Relaxed structures from a DFT study of SiH3 adsorbed on Ru(10-11)

They can include metastable forms and reference structures, such as a clean host or a free molecule. Learned potentials proposed many of the starting structures, and made any amorphous part.

A slab (H3Ru56Si), relaxed in rev-vdW-DF2 with the first 28 atoms held:
60
Lattice="9.7555 0 0 -4.8777 9.4871 0 0 0 22.5" pbc="T T F"
Ru 3.493 0 6
Ru 8.371 1.355 6
Ru 3.493 2.711 6
Ru -1.385 4.066 6
Ru 3.493 5.421 6
Ru -1.385 6.777 6
Ru 3.493 8.132 6
Ru 0.866 0 6.343
Ru 5.743 1.355 6.343
Ru 0.866 2.711 6.343
Ru 5.744 4.066 6.343
Ru 0.866 5.421 6.343
Ru 5.744 6.777 6.343
Ru 0.866 8.132 6.343
Ru 7.241 0 8.058
Ru 2.363 1.355 8.058
Ru 7.241 2.711 8.058
Ru 2.363 4.066 8.058
Ru -2.515 5.421 8.058
Ru 2.363 6.777 8.058
Ru -2.515 8.132 8.058
Ru 4.614 0 8.401
Ru -0.264 1.355 8.401
Ru 4.614 2.711 8.401
Ru -0.264 4.066 8.401
Ru 4.614 5.421 8.401
Ru -0.264 6.777 8.401
Ru 4.614 8.132 8.401
Ru 6.106 1.365 10.149
Ru 6.111 4.072 10.148
Ru -3.655 9.485 10.144
Ru 1.216 2.716 10.151
Ru 1.229 5.432 10.153
Ru 6.098 6.779 10.152
Ru 1.213 8.146 10.15
Ru 3.472 1.358 10.489
Ru -1.367 2.722 10.489
Ru 3.471 4.071 10.486
Ru -1.396 5.43 10.484
Ru 3.476 6.775 10.494
Ru -1.402 8.144 10.495
Ru 3.47 9.483 10.481
Ru 5.009 0.005 12.149
Ru 5.031 2.72 12.146
Ru 5.007 5.423 12.142
Ru 5.009 8.118 12.149
Ru 0.093 1.338 12.153
Ru 0.109 4.069 12.213
Ru 0.121 6.813 12.159
Ru 7.199 1.364 12.428
Ru 7.197 4.079 12.429
Ru 2.385 5.474 12.441
Ru -2.545 6.772 12.428
Ru 2.352 8.168 12.423
Ru -2.529 9.447 12.424
Ru 2.47 2.697 12.5
H 0.599 5.444 13.348
Si 0.658 2.62 14.042
H 2.445 2.735 14.216
H 0.442 2.646 15.522

A slab (H3Ru56Si), relaxed in rev-vdW-DF2 with the first 28 atoms held:
60
Lattice="9.7555 0 0 -4.8777 9.4871 0 0 0 22.5" pbc="T T F"
Ru 3.493 0 6
Ru 8.371 1.355 6
Ru 3.493 2.711 6
Ru -1.385 4.066 6
Ru 3.493 5.421 6
Ru -1.385 6.777 6
Ru 3.493 8.132 6
Ru 0.866 0 6.343
Ru 5.743 1.355 6.343
Ru 0.866 2.711 6.343
Ru 5.744 4.066 6.343
Ru 0.866 5.421 6.343
Ru 5.744 6.777 6.343
Ru 0.866 8.132 6.343
Ru 7.241 0 8.058
Ru 2.363 1.355 8.058
Ru 7.241 2.711 8.058
Ru 2.363 4.066 8.058
Ru -2.515 5.421 8.058
Ru 2.363 6.777 8.058
Ru -2.515 8.132 8.058
Ru 4.614 0 8.401
Ru -0.264 1.355 8.401
Ru 4.614 2.711 8.401
Ru -0.264 4.066 8.401
Ru 4.614 5.421 8.401
Ru -0.264 6.777 8.401
Ru 4.614 8.132 8.401
Ru 1.221 2.727 10.15
Ru -3.657 9.485 10.146
Ru 6.11 1.362 10.154
Ru 6.104 4.068 10.153
Ru 1.225 5.426 10.156
Ru 6.103 6.786 10.156
Ru 1.226 8.145 10.154
Ru 8.373 0.002 10.483
Ru 3.463 1.359 10.503
Ru -1.383 2.72 10.48
Ru 3.485 4.077 10.477
Ru -1.403 5.43 10.489
Ru 3.474 6.782 10.493
Ru -1.393 8.13 10.477
Ru 0.119 1.364 12.142
Ru 5.022 2.72 12.143
Ru 0.123 4.095 12.149
Ru 5.022 5.42 12.143
Ru 0.142 6.789 12.146
Ru 5.002 8.117 12.149
Ru 0.142 9.485 12.145
Ru 7.217 1.364 12.426
Ru 7.229 4.061 12.428
Ru 2.347 5.456 12.424
Ru -2.528 6.754 12.427
Ru 2.353 8.15 12.429
Ru 2.416 2.791 12.516
Ru -2.461 9.419 12.517
Si 1.36 1.362 14.14
H 2.479 0.003 14.239
H 2.462 2.727 14.243
H 1.038 1.357 15.597
